Relaxed crystal structures

BSb (F-43m), no spin, relaxed in r2SCAN+rVV10:
{"group": "F-43m", "cell": {"a": 5.235}, "sites": [["B", "4a", 0, 0, 0], ["Sb", "4c", 0.25, 0.25, 0.25]]}
